Relaxed point defects in SiOS3 (P31)

Each is one defect in a periodic cell, named by the atoms that it adds and removes. Nearby atoms may have rearranged, and its site needn't be the most stable one. Unless it was free, the lattice is the bulk crystal's, which may come from another functional.

N in place of one O atom (NO11S36Si12, charge -1), loosely relaxed in r2SCAN+rVV10:
60
Lattice="-3.6681 6.3533 7.5933 -3.6681 -6.3533 7.5933 14.6724 0 0" pbc="T T T"
S 2.872 0.293 0.998
S 10.205 0.298 1.041
Si 0.776 0.594 1.206
Si 8.109 0.579 1.259
O 0.376 0.189 2.716
O 7.72 0.21 2.789
S 12.301 -1.142 3.328
S 4.947 -1.078 3.402
S -1.691 2.297 3.55
S 5.662 2.352 3.569
Si -0.883 0.322 3.744
Si 6.443 0.389 3.782
S -1.105 -2.689 3.906
S 6.171 -2.629 4
O -0.361 0.175 5.25
O 6.986 0.228 5.302
S 9.486 -1.526 5.909
S -1.525 4.817 5.905
S 5.786 4.842 5.941
S -1.111 -2.714 5.967
S 2.164 -1.473 5.958
S 6.158 -2.629 6.082
S 2.462 3.716 6.114
S 9.821 3.721 6.082
Si 7.462 -0.968 6.295
Si 0.084 -0.946 6.382
S 10.209 0.308 6.531
S 2.917 0.32 6.633
O 7.337 -0.433 7.819
O -3.686 5.952 7.783
N -0.163 -0.523 7.93
O 3.654 5.898 7.877
S 7.567 2.604 8.433
S -3.412 -3.718 8.455
S 3.91 -3.747 8.454
S 10.224 0.296 8.61
S 0.259 2.629 8.582
S 2.848 0.342 8.712
Si 8.129 0.578 8.818
Si 0.69 0.494 8.869
S 5.616 2.276 9.04
S 1.962 -4.028 9.08
S 9.307 -4.017 9.07
S -1.681 2.467 9.194
O 7.714 0.188 10.336
O 0.423 0.288 10.484
S 4.956 -1.136 10.952
S -2.372 -1.03 11.031
S 5.628 2.311 11.122
Si 6.437 0.358 11.329
S -1.679 2.401 11.287
Si -0.869 0.452 11.434
S 6.197 -2.66 11.596
S -1.152 -2.581 11.618
O 6.969 0.209 12.852
O -0.392 0.249 12.978
Si 0.082 -0.97 13.934
Si 7.462 -0.965 13.866
S -4.478 0.308 14.107
S 2.844 0.32 14.143

N in place of one O atom (NO11S36Si12, charge +1), loosely relaxed in r2SCAN+rVV10:
60
Lattice="-3.6681 6.3533 7.5933 -3.6681 -6.3533 7.5933 14.6724 0 0" pbc="T T T"
S 2.955 0.2 0.833
Si 0.873 0.539 1.081
S 10.222 0.311 1.177
Si 8.115 0.569 1.357
O 0.492 0.214 2.625
O 7.684 0.225 2.88
S 12.396 -1.13 3.143
S 13.014 2.329 3.284
S 4.856 -0.99 3.465
Si -0.815 0.395 3.571
S 5.646 2.418 3.622
S -1.144 -2.688 3.854
Si 6.401 0.444 3.853
S 6.012 -2.612 3.996
O -0.358 0.257 5.109
O 6.901 0.231 5.379
S 9.432 -1.566 5.821
S -1.576 4.7 5.808
S -1.178 -2.608 5.897
S 9.728 3.715 5.996
S 6.085 -2.663 6.067
S 2.042 -1.491 6.092
S 5.863 4.723 6.136
S 2.441 3.714 6.232
Si 7.419 -1.01 6.295
Si -0.06 -0.8 6.308
S 10.212 0.229 6.472
Si 3.838 5.312 6.462
S 2.911 0.24 6.661
O -3.641 5.865 7.737
O 7.364 -0.545 7.845
N -0.307 -0.26 7.82
O 3.686 5.867 7.976
S -3.301 -3.778 8.26
S 7.689 2.506 8.381
S 3.926 -3.758 8.519
S 10.291 0.153 8.553
S 2.743 0.447 8.685
S 9.4 -4.073 8.8
Si 8.194 0.472 8.806
S 0.197 2.761 8.784
Si 0.576 0.572 8.892
S 5.728 2.289 8.985
S 1.972 -3.994 9.131
S -1.636 2.87 9.595
O 7.779 0.152 10.338
O 0.338 0.248 10.471
S 4.935 -1.043 10.891
S 5.727 2.355 11.063
S -2.438 -0.975 11.207
Si 6.482 0.379 11.296
S 6.076 -2.645 11.516
Si -0.838 0.389 11.564
S -1.561 2.41 11.595
S -1.293 -2.597 11.747
O 6.972 0.2 12.828
O -0.237 0.162 13.041
Si 7.428 -1.019 13.801
S -4.467 0.185 13.947
S 2.923 0.22 14.291

N in place of one O atom (NO11S36Si12, atomic moments summing to 0.6 μB), loosely relaxed in r2SCAN+rVV10:
60
Lattice="-3.6681 6.3533 7.5933 -3.6681 -6.3533 7.5933 14.6724 0 0" pbc="T T T"
S 2.925 0.21 0.837
Si 0.84 0.53 1.086
S 10.219 0.35 1.168
Si 8.114 0.594 1.348
O 0.465 0.186 2.624
O 7.703 0.25 2.876
S 12.388 -1.178 3.182
S 13 2.283 3.333
S 4.904 -1.016 3.448
Si -0.832 0.342 3.595
S 5.659 2.408 3.654
S -1.061 -2.699 3.862
Si 6.419 0.434 3.857
S 6.118 -2.599 3.99
O -0.336 0.22 5.121
O 6.927 0.223 5.381
S 9.456 -1.56 5.833
S -1.567 4.764 5.765
S -1.145 -2.637 5.92
S 9.764 3.696 5.962
S 6.113 -2.666 6.068
S 2.076 -1.468 6.117
S 5.882 4.768 6.125
S 2.479 3.707 6.23
Si 7.441 -1.019 6.302
Si -0.035 -0.836 6.33
S 10.205 0.249 6.488
Si 3.846 5.324 6.456
S 2.904 0.295 6.664
O -3.653 5.854 7.725
O 7.376 -0.547 7.85
N -0.306 -0.282 7.834
O 3.694 5.878 7.973
S -3.35 -3.791 8.274
S 7.666 2.51 8.368
S 3.874 -3.748 8.502
S 10.286 0.163 8.57
S 2.719 0.539 8.683
S 9.362 -4.107 8.848
Si 8.193 0.486 8.807
S 0.121 2.779 8.767
Si 0.544 0.61 8.884
S 5.706 2.252 8.961
S 1.936 -4.01 9.164
S -1.736 2.744 9.561
O 7.768 0.167 10.339
O 0.33 0.276 10.47
S 4.945 -1.075 10.867
S 5.697 2.345 11.041
S -2.411 -1.009 11.201
Si 6.459 0.375 11.284
S 6.152 -2.641 11.476
Si -0.852 0.404 11.56
S -1.578 2.411 11.601
S -1.224 -2.604 11.74
O 6.936 0.205 12.823
O -0.25 0.168 13.04
Si 7.427 -1.013 13.783
S -4.495 0.25 13.948
S 2.907 0.28 14.276
